Relaxed structures: Fm-3m CoSi2(111) on P-3m1 MgO2H2(0001)

3 cells of CoSi2(111) on 4 of MgO2H2(0001), with [11-2] along [11-20]; the film is strained by −4.0% and −4.0% in the plane and +3.6% along its normal. The learned potential PET-MAD placed the film on the substrate, for up to three pairs of terminations. DFT then relaxed up to 6 Å on each side of the interface, with the rest of the substrate held and the rest of the film rigid, and the same atoms of each slab alone.

The interface (12 Co, 32 H, 16 Mg, 32 O and 24 Si atoms), relaxed in r2SCAN+rVV10:
116
Lattice="6.2395 0 0 -3.1197 5.4035 0 0 0 44.8" pbc="T T F"
H 1.571 0.891 6.899
H 4.691 0.891 6.899
H 0.011 3.593 6.899
H 3.131 3.593 6.899
O 1.565 0.896 7.854
O 4.685 0.896 7.854
O 0.005 3.598 7.854
O 3.125 3.598 7.854
Mg -1.555 2.698 8.878
Mg 1.565 2.698 8.878
Mg -3.115 5.399 8.878
Mg 0.005 5.399 8.878
O 0.007 1.796 9.924
O 3.126 1.796 9.924
O -1.553 4.498 9.924
O 1.567 4.498 9.924
H 0.002 1.798 10.883
H 3.122 1.798 10.883
H -1.558 4.5 10.883
H 1.562 4.5 10.883
H 1.56 0.901 11.504
H 4.68 0.901 11.504
H 0 3.602 11.504
H 3.12 3.602 11.504
O 1.56 0.901 12.469
O 4.68 0.901 12.469
O 0 3.602 12.469
O 3.12 3.602 12.469
Mg 0 0 13.507
Mg 3.12 0 13.507
Mg -1.56 2.702 13.507
Mg 1.56 2.702 13.507
O 0 1.801 14.544
O 3.12 1.801 14.544
O -1.56 4.503 14.544
O 1.56 4.503 14.544
H 0 1.801 15.509
H 3.12 1.801 15.509
H -1.56 4.503 15.509
H 1.56 4.503 15.509
H 1.56 0.901 16.078
H 4.68 0.901 16.078
H 0 3.602 16.078
H 3.12 3.602 16.078
O 1.56 0.901 17.042
O 4.68 0.901 17.042
O 0 3.602 17.042
O 3.12 3.602 17.042
Mg 0 0 18.08
Mg 3.12 0 18.08
Mg -1.56 2.702 18.08
Mg 1.56 2.702 18.08
O 0 1.801 19.118
O 3.12 1.801 19.118
O -1.56 4.503 19.118
O 1.56 4.503 19.118
H 0.026 1.796 20.078
H 3.122 1.809 20.079
H -1.569 4.488 20.079
H 1.543 4.526 20.078
H 1.581 0.884 20.701
H 4.699 0.94 20.706
H -0.003 3.597 20.703
H 3.091 3.617 20.709
O 1.568 0.906 21.662
O 4.688 0.919 21.667
O 0.002 3.61 21.665
O 3.117 3.613 21.669
Mg 0.005 0.009 22.711
Mg 3.119 0.01 22.699
Mg -1.552 2.711 22.714
Mg 1.564 2.716 22.705
O 0.015 1.805 23.746
O 3.123 1.811 23.737
O -1.557 4.512 23.743
O 1.561 4.521 23.742
H 0.273 1.784 24.67
H 3.136 1.838 24.694
H -1.641 4.369 24.688
H 1.42 4.737 24.667
Si 2.225 0.277 26.905
Si -0.91 2.073 26.904
Si 2.229 3.863 26.905
Co 4.308 0.271 27.666
Co 1.179 2.077 27.666
Co -1.931 3.884 27.668
Si 0.146 0.279 28.573
Si 3.266 2.079 28.566
Si 0.148 3.881 28.572
Si 4.306 0.276 30.005
Si 1.185 2.078 30.005
Si -1.934 3.88 30.005
Co 0.146 0.278 30.89
Co 3.266 2.078 30.886
Co 0.146 3.88 30.889
Si 2.226 0.278 31.793
Si -0.894 2.08 31.793
Si 2.227 3.88 31.793
Si 0.15 0.283 33.241
Si 3.269 2.085 33.241
Si 0.15 3.886 33.241
Co 2.228 0.283 34.102
Co -0.892 2.084 34.102
Co 2.228 3.886 34.102
Si 4.308 0.283 34.956
Si 1.189 2.085 34.956
Si -1.931 3.886 34.956
Si 2.228 0.283 36.403
Si -0.891 2.084 36.403
Si 2.228 3.886 36.403
Co 4.308 0.282 37.28
Co 1.188 2.083 37.28
Co -1.932 3.885 37.28
Si 0.147 0.284 37.975
Si 3.267 2.086 37.975
Si 0.147 3.887 37.975

The strained slab of Fm-3m CoSi2(111) alone (12 Co and 24 Si atoms), relaxed in r2SCAN+rVV10:
36
Lattice="6.2395 0 0 -3.1197 5.4035 0 0 0 24" pbc="T T F"
Si 2.228 0.281 6.396
Si -0.891 2.082 6.396
Si 2.228 3.884 6.396
Co 4.312 0.287 7.155
Co 1.192 2.088 7.155
Co -1.928 3.889 7.155
Si 0.153 0.288 8.052
Si 3.273 2.09 8.052
Si 0.153 3.891 8.052
Si 4.311 0.286 9.491
Si 1.192 2.087 9.491
Si -1.928 3.888 9.491
Co 0.152 0.286 10.369
Co 3.271 2.087 10.369
Co 0.152 3.888 10.369
Si 2.232 0.286 11.272
Si -0.888 2.088 11.272
Si 2.232 3.889 11.272
Si 0.156 0.293 12.719
Si 3.276 2.095 12.719
Si 0.156 3.896 12.719
Co 2.234 0.293 13.58
Co -0.886 2.094 13.58
Co 2.234 3.896 13.58
Si 4.315 0.293 14.435
Si 1.195 2.095 14.435
Si -1.925 3.896 14.435
Si 2.235 0.293 15.881
Si -0.885 2.095 15.881
Si 2.235 3.896 15.881
Co 4.314 0.292 16.758
Co 1.195 2.093 16.758
Co -1.925 3.895 16.758
Si 0.154 0.294 17.454
Si 3.274 2.096 17.454
Si 0.154 3.897 17.454
